Relaxed structures from a DFT study of these cases:
- bis(ethylcyclopentadienyl)ruthenium adsorbed on a full inhibitor layer of 1,3-dimethylimidazol-2-ylidene (bound by IMe → C5H7N2* + ½ H2; 3.4 per nm²) on bare Cu(111)
- the reaction Ru(EtCp)2 → C14H17Ru* + H* (by C-H scission; Ru(EtCp)2 = bis(ethylcyclopentadienyl)ruthenium) at a full inhibitor layer of 1,3-dimethylimidazol-2-ylidene (bound by IMe → C5H7N2* + ½ H2; 3.4 per nm²) on bare Cu(111)
- the reaction Ru(EtCp)2 → Ru(EtCp)* + EtCp* (Ru(EtCp)2 = bis(ethylcyclopentadienyl)ruthenium) at a full inhibitor layer of 1,3-dimethylimidazol-2-ylidene (bound by IMe → C5H7N2* + ½ H2; 3.4 per nm²) on bare Cu(111)
- bis(ethylcyclopentadienyl)ruthenium adsorbed on a full inhibitor layer of 1,3-dimethylimidazol-2-ylidene (bound by IMe → C5H7N2* + ½ H2; 3.4 per nm²), less one molecule per cell, on bare Cu(111)
- the reaction Ru(EtCp)2 → C14H17Ru* + H* (by C-H scission; Ru(EtCp)2 = bis(ethylcyclopentadienyl)ruthenium) at a full inhibitor layer of 1,3-dimethylimidazol-2-ylidene (bound by IMe → C5H7N2* + ½ H2; 3.4 per nm²), less one molecule per cell, on bare Cu(111)

They can include metastable forms and reference structures, such as a clean host or a free molecule. Learned potentials proposed many of the starting structures, and made any amorphous part.

A slab (C34Cu108H46N8Ru), relaxed in r2SCAN+rVV10 with the first 54 atoms held:
197
Lattice="13.0813 0 0 -6.5407 11.3288 0 0 0 30" pbc="T T F"
Cu 2.907 0 6
Cu 7.267 0 6
Cu 11.628 0 6
Cu 0.727 1.259 6
Cu 5.087 1.259 6
Cu 9.448 1.259 6
Cu -1.454 2.518 6
Cu 2.907 2.518 6
Cu 7.267 2.518 6
Cu 0.727 3.776 6
Cu 5.087 3.776 6
Cu 9.448 3.776 6
Cu -1.454 5.035 6
Cu 2.907 5.035 6
Cu 7.267 5.035 6
Cu -3.634 6.294 6
Cu 0.727 6.294 6
Cu 5.087 6.294 6
Cu -1.454 7.553 6
Cu 2.907 7.553 6
Cu 7.267 7.553 6
Cu -3.634 8.811 6
Cu 0.727 8.811 6
Cu 5.087 8.811 6
Cu -5.814 10.07 6
Cu -1.453 10.07 6
Cu 2.907 10.07 6
Cu 1.454 0 8.056
Cu 5.814 0 8.056
Cu 10.174 0 8.056
Cu -0.727 1.259 8.056
Cu 3.634 1.259 8.056
Cu 7.994 1.259 8.056
Cu 1.454 2.518 8.056
Cu 5.814 2.518 8.056
Cu 10.174 2.518 8.056
Cu -0.727 3.776 8.056
Cu 3.634 3.776 8.056
Cu 7.994 3.776 8.056
Cu -2.907 5.035 8.056
Cu 1.454 5.035 8.056
Cu 5.814 5.035 8.056
Cu -0.727 6.294 8.056
Cu 3.634 6.294 8.056
Cu 7.994 6.294 8.056
Cu -2.907 7.553 8.056
Cu 1.454 7.553 8.056
Cu 5.814 7.553 8.056
Cu -5.087 8.811 8.056
Cu -0.727 8.811 8.056
Cu 3.634 8.811 8.056
Cu -2.907 10.07 8.056
Cu 1.454 10.07 8.056
Cu 5.814 10.07 8.056
Cu 8.695 0.001 10.15
Cu 2.153 1.242 10.066
Cu 6.548 1.22 10.078
Cu 10.888 1.226 10.109
Cu -0.027 2.492 10.08
Cu 4.353 2.537 10.113
Cu 8.719 2.496 10.095
Cu 10.883 3.75 10.088
Cu 2.173 3.755 10.078
Cu 6.504 3.756 10.119
Cu -0.029 5.017 10.052
Cu 4.373 5.018 10.109
Cu 8.728 5.029 10.133
Cu -2.223 6.289 10.127
Cu 2.178 6.292 10.074
Cu 6.528 6.288 10.103
Cu -4.329 7.549 10.148
Cu -0.021 7.555 10.1
Cu 4.368 7.555 10.057
Cu -2.183 8.817 10.09
Cu 2.174 8.775 10.124
Cu 6.58 8.82 10.117
Cu 0.028 10.032 10.114
Cu 4.363 10.082 10.084
Cu -2.196 11.32 10.076
Cu -4.358 10.059 10.205
Cu 6.535 11.282 10.155
Cu 5.12 1.308 12.033
Cu 0.683 6.215 12.042
Cu 5.115 8.868 12.047
Cu 2.928 0.124 12.146
Cu 0.671 1.272 12.103
Cu 2.868 2.534 12.11
Cu 7.27 2.495 12.087
Cu 0.696 3.765 12.065
Cu -1.485 5.013 12.077
Cu 2.86 4.997 12.064
Cu 7.221 4.993 12.088
Cu 5.08 6.323 12.124
Cu -1.478 7.528 12.123
Cu 2.971 7.478 12.144
Cu 7.281 7.543 12.095
Cu 2.936 10.028 12.074
Cu -1.416 10.1 12.056
Cu 9.462 1.241 12.22
Cu 11.61 2.503 12.157
Cu 9.444 3.697 12.162
Cu 0.795 8.654 12.231
Cu 11.607 0.032 12.28
Cu 9.376 6.193 12.341
Cu -3.537 8.835 12.251
Cu 0.696 11.284 12.253
Cu 5.051 3.779 12.425
Cu -5.79 10.073 12.368
C 2.834 0.863 14.026
C 4.121 6.638 13.95
C -2.656 8.59 14.083
C -0.091 10.886 14.095
H -1.535 4.122 14.178
H 1.595 5.992 14.15
H 5.048 7.147 14.191
H -1.596 8.341 14.204
C 0.697 8.554 14.171
H 2.587 10.601 14.223
H -1.183 10.909 14.216
H 2.646 1.907 14.312
H 0.699 2.626 14.28
C 4.624 4.226 14.311
C 9.169 6.474 14.263
H 3.327 7.288 14.341
C -5.41 10.383 14.265
H 3.836 0.639 14.392
H 5.647 1.927 14.514
H 7.108 4.591 14.55
Ru 10.889 1.697 14.555
H 5.512 8.816 14.631
H -2.799 9.546 14.598
H 6.818 0.404 14.664
N 1.934 0.014 14.794
H 8.087 1.72 14.781
H 8.659 3.769 14.797
N 4.15 5.423 14.755
H -0.022 5.767 14.845
N -3.385 7.583 14.838
H 6.887 7.719 14.848
N 0.355 9.699 14.805
C 9.521 0.003 14.914
C 0.958 6.215 15.01
C 0.19 3.081 15.12
C -1.146 3.623 15.073
C 7.974 4.511 15.213
N 0.833 7.645 15.178
C 8.946 1.27 15.252
N 8.646 5.782 15.316
C 6.351 8.568 15.283
N 7.21 9.716 15.361
C 5.429 2.227 15.54
N 4.768 3.501 15.464
H 4.841 10.372 15.665
C 4.156 11.198 15.699
H 1.388 5.772 15.904
H 4.798 1.479 16.02
H 6.365 2.316 16.098
C 4.017 5.443 16.126
H 7.65 4.211 16.21
C -3.548 7.579 16.201
C 0.284 9.524 16.167
C -4.585 11.282 16.171
C 9.701 1.83 16.336
H 5.99 8.308 16.278
C 0.708 3.292 16.387
C -1.36 4.236 16.367
C 0.584 8.222 16.404
C 8.853 6.445 16.505
C -5.382 10.25 16.531
C 10.78 0.949 16.639
C 4.403 4.227 16.577
H -2.235 4.81 16.639
H 3.661 6.315 16.648
H 1.684 2.979 16.739
H 2.511 0.658 16.763
H 9.502 2.765 16.834
H -3.172 8.373 16.821
H 0.048 10.333 16.838
C -0.246 4.033 17.157
H 0.636 7.653 17.317
H 8.514 6.05 17.448
H -5.642 9.852 17.496
H -0.494 1.628 17.563
H 4.44 3.813 17.57
C 11.712 1.018 17.805
H 12.081 0.007 17.997
H -1.227 6.321 18.402
C -0.02 4.524 18.554
H 0.952 5.036 18.599
H 10.746 2.607 18.914
C 11.033 1.564 19.058
H -2.072 4.954 19.111
C -1.106 5.461 19.067
H 0.078 3.674 19.243
H 10.132 0.994 19.299
H 11.705 1.519 19.917
H -0.876 5.828 20.069

A slab (C20Cu108H28N8), relaxed in r2SCAN+rVV10 with the first 54 atoms held:
164
Lattice="13.0813 0 0 -6.5407 11.3288 0 0 0 25" pbc="T T F"
Cu 2.907 0 6
Cu 7.267 0 6
Cu 11.628 0 6
Cu 0.727 1.259 6
Cu 5.087 1.259 6
Cu 9.448 1.259 6
Cu -1.454 2.518 6
Cu 2.907 2.518 6
Cu 7.267 2.518 6
Cu 0.727 3.776 6
Cu 5.087 3.776 6
Cu 9.448 3.776 6
Cu -1.454 5.035 6
Cu 2.907 5.035 6
Cu 7.267 5.035 6
Cu -3.634 6.294 6
Cu 0.727 6.294 6
Cu 5.087 6.294 6
Cu -1.454 7.553 6
Cu 2.907 7.553 6
Cu 7.267 7.553 6
Cu -3.634 8.811 6
Cu 0.727 8.811 6
Cu 5.087 8.811 6
Cu -5.814 10.07 6
Cu -1.453 10.07 6
Cu 2.907 10.07 6
Cu 1.454 0 8.056
Cu 5.814 0 8.056
Cu 10.174 0 8.056
Cu -0.727 1.259 8.056
Cu 3.634 1.259 8.056
Cu 7.994 1.259 8.056
Cu 1.454 2.518 8.056
Cu 5.814 2.518 8.056
Cu 10.174 2.518 8.056
Cu -0.727 3.776 8.056
Cu 3.634 3.776 8.056
Cu 7.994 3.776 8.056
Cu -2.907 5.035 8.056
Cu 1.454 5.035 8.056
Cu 5.814 5.035 8.056
Cu -0.727 6.294 8.056
Cu 3.634 6.294 8.056
Cu 7.994 6.294 8.056
Cu -2.907 7.553 8.056
Cu 1.454 7.553 8.056
Cu 5.814 7.553 8.056
Cu -5.087 8.811 8.056
Cu -0.727 8.811 8.056
Cu 3.634 8.811 8.056
Cu -2.907 10.07 8.056
Cu 1.454 10.07 8.056
Cu 5.814 10.07 8.056
Cu 0.002 0.009 10.105
Cu 2.141 1.242 10.104
Cu 6.541 1.23 10.089
Cu 10.9 1.245 10.081
Cu 4.354 2.53 10.105
Cu 8.705 2.506 10.07
Cu 2.159 3.768 10.1
Cu 6.497 3.758 10.11
Cu 10.901 3.759 10.08
Cu 0.001 5.004 10.1
Cu 8.719 5.051 10.118
Cu -2.21 6.272 10.109
Cu 2.176 6.277 10.088
Cu 6.518 6.279 10.098
Cu 4.357 7.515 10.102
Cu -0.001 7.567 10.113
Cu -2.193 8.799 10.09
Cu 2.148 8.795 10.128
Cu 6.529 8.784 10.069
Cu -4.359 10.033 10.09
Cu 4.345 10.053 10.073
Cu -2.188 11.307 10.067
Cu 2.161 11.317 10.093
Cu 0.016 2.508 10.168
Cu 4.373 5.022 10.166
Cu -4.337 7.536 10.165
Cu 0.022 10.055 10.166
Cu 5.066 1.215 12.056
Cu 9.46 1.258 12.097
Cu 2.873 2.487 12.07
Cu 7.259 2.525 12.08
Cu 11.593 2.495 12.128
Cu 9.442 3.735 12.089
Cu -1.475 4.999 12.094
Cu 2.882 5.036 12.108
Cu 7.242 5.004 12.079
Cu 0.717 6.283 12.082
Cu -1.469 7.512 12.066
Cu 2.884 7.532 12.119
Cu 7.252 7.543 12.095
Cu 5.062 8.82 12.087
Cu 2.909 10.043 12.103
Cu 7.243 10.013 12.05
Cu -1.46 10.067 12.095
Cu -3.648 11.327 12.07
Cu 5.044 11.303 12.098
Cu 7.296 0.059 12.236
Cu 0.68 1.169 12.321
Cu 5.046 3.709 12.335
Cu 0.729 3.778 12.28
Cu 5.092 6.325 12.274
Cu -3.611 8.852 12.254
Cu 9.419 6.242 12.354
Cu 0.708 8.784 12.382
C 7.654 0.217 14.197
C -3.237 8.976 14.217
C 0.595 1.302 14.262
C 0.917 3.787 14.267
C 4.82 3.916 14.262
C 5.274 6.384 14.26
C 9.304 6.528 14.282
H -0.545 6.638 14.281
C 0.479 9.131 14.298
H 7.157 9.871 14.289
H 8.72 0.323 14.431
H 5.012 1.15 14.472
H 9.479 3.769 14.539
H -2.192 9.2 14.455
H 7.148 1.081 14.639
H 3.279 1.464 14.607
H 1.851 4.242 14.619
H 0.091 4.394 14.648
H 6.289 6.654 14.579
H 7.751 4.12 14.702
H 4.595 7.141 14.664
H -3.832 9.773 14.674
N 0.789 2.48 14.911
N 4.933 5.112 14.903
N -3.583 7.727 14.899
H 5.534 10.245 14.874
N 0.631 10.352 14.884
C 4.245 1.617 15.096
C 6.598 10.329 15.111
C 8.73 4.257 15.17
C -0.098 6.891 15.249
N 0.44 0.388 15.27
N 4.521 3.03 15.263
N 9.041 5.666 15.311
H 0.858 6.371 15.334
N 0.097 8.32 15.331
H -0.772 6.574 16.046
H 6.821 9.791 16.034
H 4.238 1.142 16.077
H 8.734 3.799 16.159
C 0.343 10.302 16.228
C 0.763 2.309 16.276
C 4.702 4.978 16.253
C -3.726 7.614 16.263
C 0.538 0.992 16.505
C 4.437 3.667 16.482
C 9.061 6.316 16.525
C 0.005 9.02 16.513
H 4.749 5.819 16.921
H -3.597 8.46 16.917
H 0.41 11.174 16.855
H 0.905 3.134 16.952
H 0.429 0.438 17.422
H 4.191 3.138 17.387
H -0.296 8.549 17.433
H 8.86 5.805 17.451

A slab (C34Cu108H46N8Ru), relaxed in r2SCAN+rVV10 with the first 54 atoms held:
197
Lattice="13.0813 0 0 -6.5407 11.3288 0 0 0 30" pbc="T T F"
Cu 2.907 0 6
Cu 7.267 0 6
Cu 11.628 0 6
Cu 0.727 1.259 6
Cu 5.087 1.259 6
Cu 9.448 1.259 6
Cu -1.454 2.518 6
Cu 2.907 2.518 6
Cu 7.267 2.518 6
Cu 0.727 3.776 6
Cu 5.087 3.776 6
Cu 9.448 3.776 6
Cu -1.454 5.035 6
Cu 2.907 5.035 6
Cu 7.267 5.035 6
Cu -3.634 6.294 6
Cu 0.727 6.294 6
Cu 5.087 6.294 6
Cu -1.454 7.553 6
Cu 2.907 7.553 6
Cu 7.267 7.553 6
Cu -3.634 8.811 6
Cu 0.727 8.811 6
Cu 5.087 8.811 6
Cu -5.814 10.07 6
Cu -1.453 10.07 6
Cu 2.907 10.07 6
Cu 1.454 0 8.056
Cu 5.814 0 8.056
Cu 10.174 0 8.056
Cu -0.727 1.259 8.056
Cu 3.634 1.259 8.056
Cu 7.994 1.259 8.056
Cu 1.454 2.518 8.056
Cu 5.814 2.518 8.056
Cu 10.174 2.518 8.056
Cu -0.727 3.776 8.056
Cu 3.634 3.776 8.056
Cu 7.994 3.776 8.056
Cu -2.907 5.035 8.056
Cu 1.454 5.035 8.056
Cu 5.814 5.035 8.056
Cu -0.727 6.294 8.056
Cu 3.634 6.294 8.056
Cu 7.994 6.294 8.056
Cu -2.907 7.553 8.056
Cu 1.454 7.553 8.056
Cu 5.814 7.553 8.056
Cu -5.087 8.811 8.056
Cu -0.727 8.811 8.056
Cu 3.634 8.811 8.056
Cu -2.907 10.07 8.056
Cu 1.454 10.07 8.056
Cu 5.814 10.07 8.056
Cu -0.007 0.013 10.106
Cu 2.133 1.239 10.093
Cu 6.546 1.231 10.086
Cu 10.896 1.258 10.076
Cu 4.357 2.513 10.078
Cu 8.706 2.507 10.072
Cu 2.168 3.774 10.078
Cu 6.512 3.768 10.122
Cu 10.9 3.767 10.078
Cu 0.015 5.023 10.09
Cu 8.704 5.054 10.149
Cu -2.204 6.274 10.103
Cu 2.193 6.292 10.108
Cu 6.531 6.286 10.085
Cu -4.331 7.532 10.145
Cu 4.338 7.504 10.142
Cu 0.001 7.565 10.109
Cu -2.197 8.797 10.099
Cu 6.533 8.798 10.051
Cu -4.359 10.031 10.077
Cu 4.331 10.056 10.066
Cu -2.184 11.297 10.063
Cu 2.157 11.312 10.099
Cu 0.012 2.519 10.158
Cu 4.38 5.019 10.163
Cu 2.155 8.758 10.225
Cu 0.029 10.048 10.163
Cu 5.066 1.188 12.04
Cu 2.856 2.47 12.039
Cu 7.251 10.064 12.049
Cu 9.463 1.267 12.101
Cu 7.279 2.52 12.087
Cu 11.597 2.513 12.128
Cu 9.441 3.744 12.087
Cu -1.443 5.006 12.076
Cu 2.908 5.013 12.092
Cu 0.737 6.321 12.08
Cu -1.466 7.523 12.069
Cu 7.287 7.588 12.054
Cu 5.104 8.864 12.061
Cu -1.477 10.051 12.097
Cu 2.895 10.079 12.119
Cu -3.657 11.327 12.053
Cu 5.041 11.326 12.081
Cu 7.285 0.052 12.239
Cu 0.751 3.823 12.227
Cu 7.237 5.028 12.163
Cu 0.66 1.222 12.326
Cu 5.02 3.628 12.253
Cu -3.605 6.245 12.337
Cu 5.185 6.25 12.296
Cu -3.646 8.853 12.253
Cu 2.907 7.497 12.444
Cu 0.67 8.799 12.44
H 4.523 7.673 12.947
C 6.141 5.742 14.113
C 7.353 0.219 14.225
C 4.989 3.559 14.194
C 1.161 3.933 14.176
C -3.64 8.982 14.239
C 0.519 1.511 14.254
H 7.222 5.679 14.266
C -3.659 6.476 14.279
H -0.63 6.586 14.298
C 0.108 9.152 14.312
H 6.674 10.124 14.335
H 3.066 1.536 14.422
H 10.163 3.862 14.437
H 2.184 4.218 14.449
C 2.766 7.104 14.436
H 8.399 0.241 14.556
H 4.622 0.72 14.555
H 6.872 1.123 14.613
H 0.505 4.69 14.609
H 3.389 6.227 14.647
H 5.836 6.662 14.621
H -2.687 9.404 14.574
H -4.423 9.636 14.628
H 1.754 6.85 14.737
H 8.442 3.719 14.829
N 5.549 4.616 14.83
N 0.856 2.68 14.861
N -3.794 7.683 14.897
H 4.251 8.624 14.886
N 0.171 10.401 14.861
C 3.957 1.437 15.043
H 5.163 10.747 14.988
H 2.598 9.15 15.145
N 4.607 2.722 15.203
C 9.397 4.128 15.172
C 6.237 10.664 15.179
N 0.291 0.652 15.296
N 9.331 5.57 15.305
C -0.62 6.957 15.328
C 3.275 8.297 15.26
N -0.437 8.392 15.315
H -1.565 6.719 15.809
H 0.193 6.481 15.881
H 3.671 1.063 16.026
H 9.655 3.696 16.139
H 6.398 10.109 16.105
C -0.349 10.42 16.134
C 0.858 2.553 16.231
C 5.535 4.447 16.195
C -4.004 7.531 16.249
C 4.935 3.253 16.433
C -0.734 9.155 16.423
C 0.498 1.277 16.508
C 9.1 6.199 16.509
C 3.408 7.92 16.703
H -0.399 11.326 16.71
H 1.121 3.374 16.875
H 5.926 5.186 16.87
H 5.587 7.477 16.896
H -4.132 8.378 16.901
H 11.136 0.276 17.177
H 8.437 0.417 17.153
C 4.605 7.473 17.349
H -1.198 8.731 17.298
H 0.357 0.773 17.447
H 4.691 2.754 17.355
H 8.98 5.649 17.428
H 1.317 8.035 17.473
C 2.347 7.764 17.65
H 7.538 2.507 18.129
C 8.441 0.527 18.242
C 4.399 11.19 18.154
H 9.301 2.517 18.281
Ru 3.819 9.122 18.53
H 7.548 0.017 18.614
C 8.388 2.013 18.607
C 4.281 7.015 18.665
C 3.119 11.191 18.787
C 2.875 7.198 18.852
H 6.396 10.421 18.857
C 5.342 10.576 19.038
H 4.97 6.607 19.39
H 8.306 2.149 19.688
H 2.316 6.949 19.741
C 3.274 10.574 20.069
C 4.643 10.195 20.226
H 2.487 10.427 20.793
H 5.074 9.71 21.087

A slab (C34Cu108H46N8Ru), relaxed in r2SCAN+rVV10 with the first 54 atoms held:
197
Lattice="13.0813 0 0 -6.5407 11.3288 0 0 0 30" pbc="T T F"
Cu 2.907 0 6
Cu 7.267 0 6
Cu 11.628 0 6
Cu 0.727 1.259 6
Cu 5.087 1.259 6
Cu 9.448 1.259 6
Cu -1.454 2.518 6
Cu 2.907 2.518 6
Cu 7.267 2.518 6
Cu 0.727 3.776 6
Cu 5.087 3.776 6
Cu 9.448 3.776 6
Cu -1.454 5.035 6
Cu 2.907 5.035 6
Cu 7.267 5.035 6
Cu -3.634 6.294 6
Cu 0.727 6.294 6
Cu 5.087 6.294 6
Cu -1.454 7.553 6
Cu 2.907 7.553 6
Cu 7.267 7.553 6
Cu -3.634 8.811 6
Cu 0.727 8.811 6
Cu 5.087 8.811 6
Cu -5.814 10.07 6
Cu -1.453 10.07 6
Cu 2.907 10.07 6
Cu 1.454 0 8.056
Cu 5.814 0 8.056
Cu 10.174 0 8.056
Cu -0.727 1.259 8.056
Cu 3.634 1.259 8.056
Cu 7.994 1.259 8.056
Cu 1.454 2.518 8.056
Cu 5.814 2.518 8.056
Cu 10.174 2.518 8.056
Cu -0.727 3.776 8.056
Cu 3.634 3.776 8.056
Cu 7.994 3.776 8.056
Cu -2.907 5.035 8.056
Cu 1.454 5.035 8.056
Cu 5.814 5.035 8.056
Cu -0.727 6.294 8.056
Cu 3.634 6.294 8.056
Cu 7.994 6.294 8.056
Cu -2.907 7.553 8.056
Cu 1.454 7.553 8.056
Cu 5.814 7.553 8.056
Cu -5.087 8.811 8.056
Cu -0.727 8.811 8.056
Cu 3.634 8.811 8.056
Cu -2.907 10.07 8.056
Cu 1.454 10.07 8.056
Cu 5.814 10.07 8.056
Cu 6.531 8.793 10.042
Cu 0.003 0.001 10.136
Cu 2.134 1.239 10.093
Cu 6.541 1.24 10.084
Cu 10.897 1.251 10.076
Cu 4.357 2.515 10.085
Cu 8.703 2.509 10.076
Cu 2.166 3.773 10.077
Cu 6.52 3.781 10.132
Cu 10.897 3.765 10.08
Cu 0.008 5.017 10.081
Cu 4.371 5.003 10.125
Cu -2.203 6.275 10.097
Cu 2.183 6.294 10.086
Cu 6.537 6.291 10.089
Cu 4.35 7.528 10.133
Cu 0.002 7.572 10.109
Cu -2.197 8.799 10.094
Cu -4.378 10.026 10.101
Cu 4.344 10.047 10.083
Cu -2.188 11.298 10.064
Cu 2.158 11.313 10.097
Cu 0.012 2.513 10.162
Cu 8.697 5.059 10.171
Cu -4.335 7.537 10.169
Cu 2.155 8.764 10.202
Cu 0.027 10.056 10.16
Cu 5.051 1.192 12.049
Cu 2.842 2.47 12.043
Cu 2.867 0.001 12.063
Cu 11.562 0.001 12.09
Cu 9.454 1.266 12.102
Cu 7.271 2.534 12.085
Cu 11.595 2.507 12.129
Cu 9.436 3.744 12.093
Cu -1.444 4.997 12.074
Cu 2.904 5.024 12.072
Cu 5.111 6.24 12.149
Cu 0.719 6.31 12.056
Cu -1.445 7.527 12.07
Cu 7.27 7.58 12.093
Cu 5.086 8.82 12.115
Cu 7.234 10.037 12.125
Cu -1.469 10.065 12.095
Cu 2.906 10.055 12.113
Cu 7.281 0.063 12.22
Cu 0.752 3.823 12.219
Cu 7.232 5.071 12.235
Cu 5.007 3.634 12.259
Cu -3.573 6.263 12.331
Cu 2.945 7.495 12.315
Cu -3.598 8.86 12.25
Cu 0.654 1.208 12.372
Cu 0.687 8.812 12.416
H 6.516 8.754 13.076
C 6.423 5.653 14.055
C 7.395 0.28 14.195
C 5.155 3.542 14.198
C 1.237 3.928 14.154
H 5.684 6.459 14.188
C -3.467 9.026 14.234
C 0.412 1.571 14.286
C -3.456 6.518 14.269
H -0.436 6.619 14.298
C 3.112 6.978 14.258
C 0.277 9.176 14.318
H 2.306 4.004 14.387
H 3.653 6.04 14.435
H 8.444 0.391 14.493
H 3.125 1.722 14.45
H 10.539 3.919 14.509
H 6.857 1.148 14.586
H 0.764 4.804 14.593
H 7.308 6.014 14.577
H 2.088 6.777 14.579
H -2.532 9.489 14.568
H -4.281 9.648 14.62
H 5.095 10.768 14.631
H 4.534 0.698 14.725
H 8.784 3.762 14.69
H 4.609 8.507 14.687
N 5.914 4.499 14.788
H 6.737 10.139 14.755
N 0.708 2.77 14.861
N -3.56 7.723 14.897
N 0.326 10.425 14.867
C 3.961 1.54 15.126
C 3.712 8.081 15.147
N 4.781 2.73 15.231
C 9.689 4.172 15.151
H 2.993 8.906 15.223
C 6.006 10.787 15.238
N -0.027 0.809 15.335
N 9.59 5.61 15.295
C -0.352 6.962 15.335
N -0.185 8.396 15.346
H 0.505 6.48 15.808
H -1.258 6.7 15.878
H 3.578 1.287 16.115
H 9.833 3.73 16.136
C 6.038 4.286 16.139
C 0.454 2.759 16.212
C -0.111 10.421 16.172
H 5.782 10.416 16.239
C -3.697 7.568 16.257
C 5.327 3.165 16.422
C -0.016 1.524 16.512
C 9.424 6.235 16.512
C 4.098 7.555 16.502
C -0.432 9.141 16.477
H 6.278 8.041 16.619
H 2.389 10.834 16.572
H 10.444 0.368 16.699
H 8.436 1.905 16.765
H 0.636 3.621 16.832
H 6.577 4.965 16.776
H -0.144 11.323 16.758
H -3.798 8.414 16.916
C 5.413 7.575 17.073
C 9.544 0.097 17.255
H 2.225 6.59 17.254
H -0.351 1.1 17.442
H 5.144 2.659 17.354
H 9.358 5.684 17.435
C 3.275 6.799 17.398
H -0.823 8.696 17.377
C 8.786 1.367 17.649
H 9.421 2.036 18.237
H 7.916 1.124 18.264
C 5.401 6.835 18.296
C 3.355 10.591 18.442
C 4.073 6.345 18.493
Ru 4.044 8.511 18.5
H 5.526 11.013 18.837
H 6.246 6.662 18.947
H 1.392 9.637 18.924
C 4.612 10.519 19.129
C 2.428 9.792 19.188
H 3.735 5.741 19.321
C 3.104 9.24 20.319
C 4.459 9.688 20.282
H 5.229 9.447 20.998
H 2.67 8.594 21.067

A slab (C20Cu108H28N8), relaxed in r2SCAN+rVV10 with the first 54 atoms held:
164
Lattice="13.0813 0 0 -6.5407 11.3288 0 0 0 25" pbc="T T F"
Cu 2.907 0 6
Cu 7.267 0 6
Cu 11.628 0 6
Cu 0.727 1.259 6
Cu 5.087 1.259 6
Cu 9.448 1.259 6
Cu -1.454 2.518 6
Cu 2.907 2.518 6
Cu 7.267 2.518 6
Cu 0.727 3.776 6
Cu 5.087 3.776 6
Cu 9.448 3.776 6
Cu -1.454 5.035 6
Cu 2.907 5.035 6
Cu 7.267 5.035 6
Cu -3.634 6.294 6
Cu 0.727 6.294 6
Cu 5.087 6.294 6
Cu -1.454 7.553 6
Cu 2.907 7.553 6
Cu 7.267 7.553 6
Cu -3.634 8.811 6
Cu 0.727 8.811 6
Cu 5.087 8.811 6
Cu -5.814 10.07 6
Cu -1.453 10.07 6
Cu 2.907 10.07 6
Cu 1.454 0 8.056
Cu 5.814 0 8.056
Cu 10.174 0 8.056
Cu -0.727 1.259 8.056
Cu 3.634 1.259 8.056
Cu 7.994 1.259 8.056
Cu 1.454 2.518 8.056
Cu 5.814 2.518 8.056
Cu 10.174 2.518 8.056
Cu -0.727 3.776 8.056
Cu 3.634 3.776 8.056
Cu 7.994 3.776 8.056
Cu -2.907 5.035 8.056
Cu 1.454 5.035 8.056
Cu 5.814 5.035 8.056
Cu -0.727 6.294 8.056
Cu 3.634 6.294 8.056
Cu 7.994 6.294 8.056
Cu -2.907 7.553 8.056
Cu 1.454 7.553 8.056
Cu 5.814 7.553 8.056
Cu -5.087 8.811 8.056
Cu -0.727 8.811 8.056
Cu 3.634 8.811 8.056
Cu -2.907 10.07 8.056
Cu 1.454 10.07 8.056
Cu 5.814 10.07 8.056
Cu -0.003 0.007 10.106
Cu 2.137 1.235 10.099
Cu 6.538 1.243 10.084
Cu 10.894 1.247 10.08
Cu 4.354 2.521 10.095
Cu 8.7 2.507 10.075
Cu 2.154 3.767 10.107
Cu 6.514 3.785 10.142
Cu 10.894 3.763 10.077
Cu 0.006 5.006 10.096
Cu 4.368 5.001 10.141
Cu -2.2 6.271 10.096
Cu 2.178 6.28 10.083
Cu 6.536 6.279 10.084
Cu 4.359 7.516 10.099
Cu 0.007 7.567 10.111
Cu -2.188 8.795 10.093
Cu 2.15 8.795 10.132
Cu 6.528 8.789 10.063
Cu -4.359 10.027 10.092
Cu 4.343 10.057 10.072
Cu -2.187 11.303 10.068
Cu 2.158 11.313 10.098
Cu 0.014 2.505 10.164
Cu 8.695 5.06 10.171
Cu -4.322 7.535 10.162
Cu 0.019 10.059 10.162
Cu 5.052 1.201 12.054
Cu 9.452 1.254 12.102
Cu 2.839 2.471 12.066
Cu 7.258 2.543 12.088
Cu 11.585 2.489 12.112
Cu 9.428 3.739 12.086
Cu -1.45 4.991 12.077
Cu 2.893 5.037 12.112
Cu 0.739 6.288 12.077
Cu -1.432 7.519 12.063
Cu 2.918 7.523 12.133
Cu 7.274 7.58 12.065
Cu 5.065 8.801 12.092
Cu 2.915 10.044 12.113
Cu 7.24 10.021 12.052
Cu -1.464 10.057 12.102
Cu -3.656 11.32 12.068
Cu 5.037 11.3 12.097
Cu 7.279 0.072 12.22
Cu 7.213 5.086 12.246
Cu 5.089 6.289 12.169
Cu 0.671 1.163 12.333
Cu 4.988 3.659 12.294
Cu 0.716 3.779 12.287
Cu -3.581 6.253 12.335
Cu -3.609 8.846 12.272
Cu 0.733 8.801 12.365
C 6.449 5.7 14.075
C 7.503 0.308 14.187
C 5.198 3.581 14.228
H 5.692 6.498 14.199
C -3.154 8.985 14.223
C 0.442 1.295 14.268
C 0.757 3.782 14.281
C -3.295 6.478 14.258
C 0.55 9.169 14.279
H 7.115 9.897 14.306
H -0.436 6.609 14.379
H -2.173 9.425 14.443
H 8.537 0.555 14.459
H 3.172 1.768 14.491
H 8.83 3.866 14.546
H 6.871 1.102 14.597
H 10.591 3.732 14.599
H 1.726 4.146 14.644
H 7.338 6.073 14.589
H -0.011 4.459 14.662
H -3.893 9.625 14.716
H 4.583 0.737 14.75
N 5.954 4.544 14.812
H 5.442 10.129 14.819
N 0.506 2.489 14.914
N -3.191 7.681 14.89
N 0.618 10.394 14.872
H 1.213 6.465 15.006
C 9.719 4.127 15.128
C 6.484 10.304 15.102
C 4.014 1.577 15.16
C 0.224 6.882 15.208
N 0.205 0.389 15.268
N 4.836 2.767 15.264
N 9.815 5.565 15.279
N 0.297 8.319 15.318
H 6.711 9.789 16.036
H 9.651 3.674 16.117
H -0.174 6.476 16.138
H 3.638 1.322 16.151
C 6.085 4.333 16.164
C 0.405 10.306 16.229
C 0.302 2.337 16.267
C -3.116 7.522 16.255
C 0.105 1.015 16.491
C 5.386 3.205 16.45
C -3.165 6.19 16.504
C 0.203 8.995 16.513
H 6.641 5.005 16.795
H 0.32 3.177 16.94
H -3.025 8.366 16.917
H 0.426 11.176 16.862
H -0.1 0.469 17.396
H 5.23 2.684 17.38
H -3.14 5.636 17.427
H 0.002 8.49 17.442
